Relaxed structures: F-43m ZnSe(111)A on I222 Ag2BaSnSe4(010)

8 cells of ZnSe(111)A on 2 of Ag2BaSnSe4(010), with [10-1] along [001]; the film is strained by +4.6% and +3.3% in the plane and −2.1% along its normal. The learned potential PET-MAD placed the film on the substrate, for up to three pairs of terminations. DFT then relaxed up to 6 Å on each side of the interface, with the rest of the substrate held and the rest of the film rigid, and the same atoms of each slab alone.

The interface (24 Ag, 12 Ba, 104 Se, 12 Sn and 56 Zn atoms), relaxed in r2SCAN+rVV10:
208
Lattice="0 8.3494 0 -14.2779 0 0 0 0 57.6" pbc="T T F"
Se -8.528 1.61 6.687
Se -1.389 1.61 6.687
Se -12.883 6.733 6.693
Se -5.744 6.733 6.693
Sn -14.273 0.002 8.053
Sn -7.134 0.002 8.053
Ag -10.54 1.453 8.228
Ag -3.401 1.453 8.228
Ag -10.865 6.893 8.226
Ag -3.726 6.893 8.226
Ba -7.138 4.172 8.339
Ba 0.001 4.172 8.339
Se -12.731 1.433 9.55
Se -5.592 1.433 9.55
Se -8.678 6.924 9.555
Se -1.539 6.924 9.555
Se -9.234 2.707 10.51
Se -2.095 2.707 10.51
Se -12.181 5.639 10.509
Se -5.042 5.639 10.509
Ba -10.708 0 11.965
Ba -3.57 0 11.965
Ag -7.139 2.683 11.965
Ag 0 2.683 11.965
Sn -10.708 4.175 11.965
Sn -3.57 4.175 11.965
Ag -7.139 5.667 11.965
Ag 0 5.667 11.965
Se -12.173 2.722 13.443
Se -5.034 2.722 13.443
Se -9.244 5.627 13.443
Se -2.105 5.627 13.443
Se -8.604 1.453 14.226
Se -1.465 1.453 14.226
Se -12.813 6.897 14.226
Se -5.674 6.897 14.226
Sn -7.139 0 15.704
Sn 0 0 15.704
Ag -10.708 1.492 15.704
Ag -3.57 1.492 15.704
Ba -7.139 4.175 15.704
Ba 0 4.175 15.704
Ag -10.708 6.858 15.704
Ag -3.57 6.858 15.704
Se -12.813 1.453 17.183
Se -5.674 1.453 17.183
Se -8.604 6.897 17.183
Se -1.465 6.897 17.183
Se -9.244 2.722 17.965
Se -2.105 2.722 17.965
Se -12.173 5.627 17.965
Se -5.034 5.627 17.965
Ba -10.708 0 19.443
Ba -3.57 0 19.443
Ag -7.139 2.683 19.443
Ag 0 2.683 19.443
Sn -10.708 4.175 19.443
Sn -3.57 4.175 19.443
Ag -7.139 5.667 19.443
Ag 0 5.667 19.443
Se -12.173 2.722 20.922
Se -5.034 2.722 20.922
Se -9.244 5.627 20.922
Se -2.105 5.627 20.922
Se -8.604 1.453 21.704
Se -1.465 1.453 21.704
Se -12.813 6.897 21.704
Se -5.674 6.897 21.704
Ag -3.62 1.466 23.121
Ag -10.646 2.201 23.202
Ba -7.106 4.157 23.164
Ba -0.007 4.204 23.163
Ag -10.772 6.325 23.249
Ag -3.595 6.755 23.234
Sn -7.187 8.32 23.17
Sn -0.015 8.326 23.174
Se -12.829 1.488 24.598
Se -5.729 1.49 24.615
Se -8.551 6.744 24.588
Se -1.445 6.875 24.678
Se -9.22 2.751 25.369
Se -5.095 5.714 25.415
Se -12.06 5.304 25.507
Se -2.261 2.875 25.562
Ba -10.688 8.172 26.407
Ag -14.245 2.55 26.57
Ba -3.661 0.117 26.674
Ag -14.197 5.518 26.927
Sn -3.639 4.455 27.015
Ag -7.284 1.511 27.169
Sn -10.576 3.845 27.296
Ag -6.782 5.284 27.731
Se -5.316 3.071 28.413
Se -9.308 5.809 28.364
Se -2.061 6.03 28.368
Se -6.123 7.762 28.416
Se -12.913 3.525 28.511
Se -9.51 1.73 28.624
Zn -5.915 7.859 30.718
Zn -5.693 3.599 30.779
Zn -9.259 5.615 30.765
Zn -2.14 5.729 30.782
Zn -12.743 3.586 30.875
Zn -9.305 1.632 30.95
Zn -2.186 1.487 31.451
Zn -12.804 7.734 31.465
Se -14.03 1.498 31.646
Se -3.28 3.645 31.633
Se -14.042 5.666 31.622
Se -6.88 5.666 31.589
Se -10.419 7.774 31.648
Se -3.402 7.774 31.601
Se -6.916 1.587 31.665
Se -10.47 3.671 31.739
Zn -6.9 5.695 34.027
Zn -14.015 1.539 34.14
Zn -6.893 1.543 34.083
Zn -3.329 3.638 34.104
Zn -14.026 5.699 34.098
Zn -10.432 7.784 34.095
Zn -3.332 7.783 34.071
Zn -10.449 3.636 34.153
Se -11.637 1.534 34.831
Se -4.498 1.534 34.831
Se -8.067 3.622 34.831
Se -0.928 3.622 34.831
Se -11.637 5.709 34.831
Se -4.498 5.709 34.831
Se -8.067 7.796 34.831
Se -0.928 7.796 34.831
Zn -11.643 1.534 37.281
Zn -4.504 1.534 37.281
Zn -8.074 3.621 37.281
Zn -0.935 3.621 37.281
Zn -11.643 5.708 37.281
Zn -4.504 5.708 37.281
Zn -8.074 7.796 37.281
Zn -0.935 7.796 37.281
Se -9.257 1.534 38.021
Se -2.118 1.534 38.021
Se -12.826 3.622 38.021
Se -5.688 3.622 38.021
Se -9.257 5.709 38.021
Se -2.118 5.709 38.021
Se -12.826 7.796 38.021
Se -5.688 7.796 38.021
Zn -9.263 1.534 40.472
Zn -2.124 1.534 40.472
Zn -12.833 3.621 40.472
Zn -5.694 3.621 40.472
Zn -9.263 5.708 40.472
Zn -2.124 5.708 40.472
Zn -12.833 7.796 40.472
Zn -5.694 7.796 40.472
Se -14.016 1.534 41.212
Se -6.877 1.534 41.212
Se -10.447 3.622 41.212
Se -3.308 3.622 41.212
Se -14.016 5.709 41.212
Se -6.877 5.709 41.212
Se -10.447 7.796 41.212
Se -3.308 7.796 41.212
Zn -14.023 1.534 43.662
Zn -6.884 1.534 43.662
Zn -10.453 3.621 43.662
Zn -3.314 3.621 43.662
Zn -14.023 5.708 43.662
Zn -6.884 5.708 43.662
Zn -10.453 7.796 43.662
Zn -3.314 7.796 43.662
Se -11.637 1.534 44.402
Se -4.498 1.534 44.402
Se -8.067 3.622 44.402
Se -0.928 3.622 44.402
Se -11.637 5.709 44.402
Se -4.498 5.709 44.402
Se -8.067 7.796 44.402
Se -0.928 7.796 44.402
Zn -4.487 1.543 46.839
Zn -11.626 5.718 46.839
Zn -11.608 1.544 46.863
Zn -8.067 3.612 46.861
Zn -0.929 3.649 46.862
Zn -4.469 5.719 46.863
Zn -8.068 7.823 46.862
Zn -0.928 7.787 46.861
Se -9.238 1.545 47.567
Se -2.084 1.543 47.599
Se -12.816 3.62 47.605
Se -5.677 3.644 47.604
Se -9.223 5.718 47.599
Se -2.099 5.719 47.567
Se -12.816 7.819 47.604
Se -5.677 7.795 47.605
Zn -2.629 1.548 49.979
Zn -9.227 1.551 50.026
Zn -5.386 3.153 49.977
Zn -12.526 4.12 49.974
Zn -9.768 5.723 49.979
Zn -2.088 5.726 50.026
Zn -12.525 7.328 49.977
Zn -5.387 8.294 49.974
Se -6.873 1.549 50.936
Se -10.395 3.615 50.928
Se -3.254 3.658 50.922
Se -14.012 5.723 50.936
Se -10.393 7.832 50.922
Se -3.256 7.79 50.928

The strained slab of F-43m ZnSe(111)A alone (56 Se and 56 Zn atoms), relaxed in r2SCAN+rVV10:
112
Lattice="0 8.3494 0 -14.2779 0 0 0 0 35.84" pbc="T T F"
Se -0.864 3.622 7.564
Se -8.004 7.797 7.563
Zn -9.049 1.218 9.057
Zn -1.911 1.85 9.058
Zn -13.072 3.622 9.064
Zn -1.909 5.392 9.058
Zn -9.049 6.026 9.057
Zn -5.933 7.797 9.064
Se -10.423 3.622 9.549
Se -3.285 7.797 9.549
Zn -5.683 3.622 9.96
Zn -12.822 7.797 9.96
Se -13.959 1.499 10.096
Se -6.82 1.571 10.096
Se -3.335 3.622 10.085
Se -13.958 5.745 10.096
Se -6.82 5.674 10.096
Se -10.474 7.797 10.084
Zn -10.446 3.622 12.111
Zn -3.307 7.797 12.111
Zn -14.017 1.524 12.53
Zn -6.878 1.547 12.529
Zn -3.328 3.622 12.525
Zn -14.017 5.721 12.529
Zn -6.878 5.698 12.529
Zn -10.467 7.797 12.524
Se -11.634 1.535 13.163
Se -4.495 1.535 13.163
Se -8.065 3.622 13.163
Se -0.926 3.622 13.163
Se -11.634 5.71 13.163
Se -4.495 5.71 13.163
Se -8.065 7.797 13.163
Se -0.926 7.797 13.163
Zn -11.64 1.534 15.614
Zn -4.502 1.534 15.614
Zn -8.071 3.622 15.614
Zn -0.932 3.622 15.614
Zn -11.64 5.709 15.614
Zn -4.502 5.709 15.614
Zn -8.071 7.796 15.614
Zn -0.932 7.796 15.614
Se -9.254 1.535 16.353
Se -2.115 1.535 16.353
Se -12.824 3.622 16.353
Se -5.685 3.622 16.353
Se -9.254 5.71 16.353
Se -2.115 5.71 16.353
Se -12.824 7.797 16.353
Se -5.685 7.797 16.353
Zn -9.261 1.534 18.804
Zn -2.122 1.534 18.804
Zn -12.83 3.622 18.804
Zn -5.691 3.622 18.804
Zn -9.261 5.709 18.804
Zn -2.122 5.709 18.804
Zn -12.83 7.796 18.804
Zn -5.691 7.796 18.804
Se -14.014 1.535 19.544
Se -6.875 1.535 19.544
Se -10.444 3.622 19.544
Se -3.305 3.622 19.544
Se -14.014 5.71 19.544
Se -6.875 5.71 19.544
Se -10.444 7.797 19.544
Se -3.305 7.797 19.544
Zn -14.02 1.534 21.995
Zn -6.881 1.534 21.995
Zn -10.451 3.622 21.995
Zn -3.312 3.622 21.995
Zn -14.02 5.709 21.995
Zn -6.881 5.709 21.995
Zn -10.451 7.796 21.995
Zn -3.312 7.796 21.995
Se -11.634 1.535 22.735
Se -4.495 1.535 22.735
Se -8.065 3.622 22.735
Se -0.926 3.622 22.735
Se -11.634 5.71 22.735
Se -4.495 5.71 22.735
Se -8.065 7.797 22.735
Se -0.926 7.797 22.735
Zn -11.605 1.545 25.195
Zn -4.484 1.544 25.172
Zn -8.064 3.613 25.194
Zn -0.926 3.649 25.194
Zn -11.623 5.719 25.172
Zn -4.466 5.72 25.195
Zn -8.065 7.824 25.194
Zn -0.925 7.788 25.194
Se -9.235 1.545 25.9
Se -2.082 1.544 25.931
Se -12.813 3.621 25.937
Se -5.674 3.644 25.936
Se -9.221 5.718 25.931
Se -2.096 5.72 25.9
Se -12.813 7.819 25.936
Se -5.674 7.795 25.937
Zn -2.626 1.549 28.311
Zn -5.383 3.154 28.31
Zn -12.523 4.12 28.306
Zn -9.765 5.724 28.311
Zn -12.522 7.329 28.31
Zn -5.384 8.295 28.306
Zn -9.224 1.552 28.358
Zn -2.085 5.726 28.358
Se -6.87 1.55 29.268
Se -10.392 3.616 29.26
Se -3.251 3.658 29.254
Se -14.009 5.724 29.268
Se -10.39 7.833 29.254
Se -3.253 7.791 29.26

The interface (24 Ag, 12 Ba, 104 Se, 12 Sn and 56 Zn atoms), relaxed in r2SCAN+rVV10:
208
Lattice="0 8.3494 0 -14.2779 0 0 0 0 57.6" pbc="T T F"
Se -8.528 1.61 6.559
Se -1.389 1.61 6.559
Se -12.883 6.733 6.566
Se -5.744 6.733 6.566
Sn -14.273 0.002 7.925
Sn -7.134 0.002 7.925
Ag -10.54 1.453 8.1
Ag -3.401 1.453 8.1
Ag -10.865 6.893 8.098
Ag -3.726 6.893 8.098
Ba -7.138 4.172 8.211
Ba 0.001 4.172 8.211
Se -12.731 1.433 9.422
Se -5.592 1.433 9.422
Se -8.678 6.924 9.427
Se -1.539 6.924 9.427
Se -9.234 2.707 10.382
Se -2.095 2.707 10.382
Se -12.181 5.639 10.382
Se -5.042 5.639 10.382
Ba -10.708 0 11.837
Ba -3.57 0 11.837
Ag -7.139 2.683 11.837
Ag 0 2.683 11.837
Sn -10.708 4.175 11.837
Sn -3.57 4.175 11.837
Ag -7.139 5.667 11.837
Ag 0 5.667 11.837
Se -12.173 2.722 13.316
Se -5.034 2.722 13.316
Se -9.244 5.627 13.316
Se -2.105 5.627 13.316
Se -8.604 1.453 14.098
Se -1.465 1.453 14.098
Se -12.813 6.897 14.098
Se -5.674 6.897 14.098
Sn -7.139 0 15.577
Sn 0 0 15.577
Ag -10.708 1.492 15.577
Ag -3.57 1.492 15.577
Ba -7.139 4.175 15.577
Ba 0 4.175 15.577
Ag -10.708 6.858 15.577
Ag -3.57 6.858 15.577
Se -12.813 1.453 17.055
Se -5.674 1.453 17.055
Se -8.604 6.897 17.055
Se -1.465 6.897 17.055
Se -9.244 2.722 17.837
Se -2.105 2.722 17.837
Se -12.173 5.627 17.837
Se -5.034 5.627 17.837
Ba -10.708 0 19.316
Ba -3.57 0 19.316
Ag -7.139 2.683 19.316
Ag 0 2.683 19.316
Sn -10.708 4.175 19.316
Sn -3.57 4.175 19.316
Ag -7.139 5.667 19.316
Ag 0 5.667 19.316
Se -12.173 2.722 20.794
Se -5.034 2.722 20.794
Se -9.244 5.627 20.794
Se -2.105 5.627 20.794
Se -8.604 1.453 21.577
Se -1.465 1.453 21.577
Se -12.813 6.897 21.577
Se -5.674 6.897 21.577
Sn -7.15 8.34 23.049
Sn -0.001 0 23.051
Ag -10.671 1.492 23.084
Ag -3.552 1.489 23.058
Ba -7.147 4.18 23.086
Ba -0.002 4.179 23.074
Ag -10.724 6.866 23.063
Ag -3.586 6.857 23.065
Se -12.788 1.449 24.512
Se -5.665 1.453 24.495
Se -8.632 6.915 24.532
Se -1.479 6.911 24.519
Se -2.042 2.706 25.43
Se -12.198 5.643 25.441
Se -5.051 5.635 25.422
Se -9.185 2.674 25.491
Ba -10.771 0.015 26.84
Ba -3.61 0.046 26.763
Ag -14.178 2.719 26.773
Ag -7.007 2.67 26.799
Ag -7.152 5.567 26.817
Ag -0.048 5.609 26.801
Sn -3.592 4.131 26.925
Sn -10.697 4.178 26.928
Se -9.231 5.803 28.215
Se -2.13 5.794 28.199
Se -5.024 2.629 28.345
Se -12.187 2.658 28.319
Zn -12.735 3.484 30.838
Zn -1.787 5.42 30.781
Zn -8.97 5.76 30.857
Se -13.778 1.32 31.135
Zn -8.965 1.363 31.141
Se -6.598 1.56 31.147
Zn -1.856 1.61 31.142
Se -6.581 5.567 31.096
Se -13.694 5.675 31.051
Zn -5.623 7.738 31.128
Se -3.094 7.746 31.138
Se -10.33 7.765 31.107
Se -10.19 3.547 31.233
Se -3.209 3.549 31.211
Zn -13.758 5.637 33.509
Zn -13.769 1.456 33.593
Zn -6.613 1.489 33.625
Zn -3.04 3.583 33.636
Zn -6.626 5.643 33.559
Zn -10.216 7.744 33.586
Zn -10.198 3.576 33.692
Zn -3.05 7.734 33.652
Se -11.385 5.665 34.347
Se -7.813 7.738 34.344
Se -0.662 7.712 34.34
Se -11.385 1.475 34.358
Se -4.23 1.476 34.363
Se -7.795 3.57 34.359
Se -0.647 3.561 34.355
Se -4.244 5.66 34.355
Zn -11.366 1.476 36.804
Zn -4.227 1.476 36.804
Zn -7.797 3.563 36.804
Zn -0.658 3.563 36.804
Zn -11.366 5.65 36.804
Zn -4.227 5.65 36.804
Zn -7.797 7.737 36.804
Zn -0.658 7.737 36.804
Se -8.98 1.476 37.544
Se -1.841 1.476 37.544
Se -12.549 3.563 37.544
Se -5.41 3.563 37.544
Se -8.98 5.651 37.544
Se -1.841 5.651 37.544
Se -12.549 7.738 37.544
Se -5.41 7.738 37.544
Zn -8.986 1.476 39.995
Zn -1.847 1.476 39.995
Zn -12.556 3.563 39.995
Zn -5.417 3.563 39.995
Zn -8.986 5.65 39.995
Zn -1.847 5.65 39.995
Zn -12.556 7.737 39.995
Zn -5.417 7.737 39.995
Se -13.739 1.476 40.735
Se -6.6 1.476 40.735
Se -10.17 3.563 40.735
Se -3.031 3.563 40.735
Se -13.739 5.651 40.735
Se -6.6 5.651 40.735
Se -10.17 7.738 40.735
Se -3.031 7.738 40.735
Zn -13.746 1.476 43.186
Zn -6.607 1.476 43.186
Zn -10.176 3.563 43.186
Zn -3.037 3.563 43.186
Zn -13.746 5.65 43.186
Zn -6.607 5.65 43.186
Zn -10.176 7.737 43.186
Zn -3.037 7.737 43.186
Se -11.36 1.476 43.926
Se -4.221 1.476 43.926
Se -7.79 3.563 43.926
Se -0.651 3.563 43.926
Se -11.36 5.651 43.926
Se -4.221 5.651 43.926
Se -7.79 7.738 43.926
Se -0.651 7.738 43.926
Zn -11.366 1.476 46.376
Zn -4.227 1.476 46.376
Zn -7.797 3.563 46.376
Zn -0.658 3.563 46.376
Zn -11.366 5.65 46.376
Zn -4.227 5.65 46.376
Zn -7.797 7.737 46.376
Zn -0.658 7.737 46.376
Se -8.978 1.472 47.062
Se -1.839 1.481 47.063
Se -5.401 3.563 47.066
Se -1.839 5.647 47.062
Se -8.978 5.656 47.063
Se -12.54 7.738 47.066
Se -12.55 3.565 47.219
Se -5.411 7.74 47.219
Zn -9.048 1.322 49.497
Zn -1.902 1.643 49.495
Zn -5.205 3.566 49.497
Zn -1.909 5.497 49.497
Zn -9.041 5.818 49.495
Zn -12.344 7.74 49.497
Zn -12.57 3.57 49.703
Zn -5.431 7.745 49.703
Se -10.076 3.566 50.33
Se -2.937 7.741 50.33
Se -13.752 1.388 50.37
Se -6.623 1.579 50.361
Se -6.613 5.562 50.37
Se -13.762 5.754 50.361
Se -2.997 3.568 50.475
Se -10.136 7.743 50.475
Zn -7.79 3.575 51.026
Zn -0.651 7.75 51.026

The strained slab of F-43m ZnSe(111)A alone (56 Se and 56 Zn atoms), relaxed in r2SCAN+rVV10:
112
Lattice="0 8.3494 0 -14.2779 0 0 0 0 33.6" pbc="T T F"
Zn -8.951 1.338 6.827
Zn -1.812 1.635 6.829
Zn -12.76 3.571 6.829
Zn -1.81 5.506 6.823
Zn -8.948 5.812 6.829
Zn -5.622 7.746 6.828
Se -13.718 1.389 6.879
Se -6.58 1.577 6.88
Se -10.207 3.57 6.917
Se -3.205 3.571 6.881
Se -6.579 5.563 6.88
Se -13.718 5.752 6.88
Se -10.343 7.747 6.883
Se -3.068 7.744 6.917
Zn -13.756 1.475 9.332
Zn -6.617 1.49 9.331
Zn -3.061 3.572 9.332
Zn -6.615 5.649 9.333
Zn -13.756 5.666 9.332
Zn -10.198 7.747 9.334
Zn -10.191 3.572 9.405
Zn -3.052 7.746 9.405
Se -11.374 1.484 10.109
Se -4.235 1.484 10.109
Se -7.802 3.57 10.108
Se -0.665 3.572 10.11
Se -11.374 5.659 10.109
Se -4.234 5.659 10.109
Se -7.802 7.745 10.111
Se -0.663 7.746 10.108
Zn -11.357 1.487 12.555
Zn -4.218 1.487 12.555
Zn -7.788 3.574 12.555
Zn -0.649 3.574 12.555
Zn -11.357 5.661 12.555
Zn -4.218 5.661 12.555
Zn -7.788 7.749 12.555
Zn -0.649 7.749 12.555
Se -8.971 1.487 13.295
Se -1.832 1.487 13.295
Se -12.54 3.575 13.295
Se -5.402 3.575 13.295
Se -8.971 5.662 13.295
Se -1.832 5.662 13.295
Se -12.54 7.749 13.295
Se -5.402 7.749 13.295
Zn -8.977 1.487 15.746
Zn -1.838 1.487 15.746
Zn -12.547 3.574 15.746
Zn -5.408 3.574 15.746
Zn -8.977 5.661 15.746
Zn -1.838 5.661 15.746
Zn -12.547 7.749 15.746
Zn -5.408 7.749 15.746
Se -13.73 1.487 16.486
Se -6.591 1.487 16.486
Se -10.161 3.575 16.486
Se -3.022 3.575 16.486
Se -13.73 5.662 16.486
Se -6.591 5.662 16.486
Se -10.161 7.749 16.486
Se -3.022 7.749 16.486
Zn -13.737 1.487 18.936
Zn -6.598 1.487 18.936
Zn -10.167 3.574 18.936
Zn -3.028 3.574 18.936
Zn -13.737 5.661 18.936
Zn -6.598 5.661 18.936
Zn -10.167 7.749 18.936
Zn -3.028 7.749 18.936
Se -11.351 1.487 19.676
Se -4.212 1.487 19.676
Se -7.781 3.575 19.676
Se -0.642 3.575 19.676
Se -11.351 5.662 19.676
Se -4.212 5.662 19.676
Se -7.781 7.749 19.676
Se -0.642 7.749 19.676
Zn -11.357 1.487 22.127
Zn -4.218 1.487 22.127
Zn -7.788 3.574 22.127
Zn -0.649 3.574 22.127
Zn -11.357 5.661 22.127
Zn -4.218 5.661 22.127
Zn -7.788 7.749 22.127
Zn -0.649 7.749 22.127
Se -8.969 1.483 22.813
Se -1.83 1.492 22.814
Se -5.392 3.575 22.817
Se -8.969 5.667 22.814
Se -1.83 5.658 22.813
Se -12.531 7.749 22.817
Se -12.541 3.576 22.97
Se -5.402 7.751 22.97
Zn -9.039 1.333 25.248
Zn -1.893 1.654 25.246
Zn -5.196 3.577 25.248
Zn -1.9 5.508 25.248
Zn -9.032 5.829 25.246
Zn -12.335 7.751 25.248
Zn -12.561 3.582 25.454
Zn -5.422 7.756 25.454
Se -13.743 1.399 26.121
Se -6.614 1.59 26.112
Se -10.067 3.577 26.081
Se -6.604 5.574 26.121
Se -13.753 5.765 26.112
Se -2.928 7.752 26.081
Se -2.988 3.58 26.226
Se -10.127 7.754 26.226
Zn -7.781 3.586 26.777
Zn -0.642 7.761 26.777
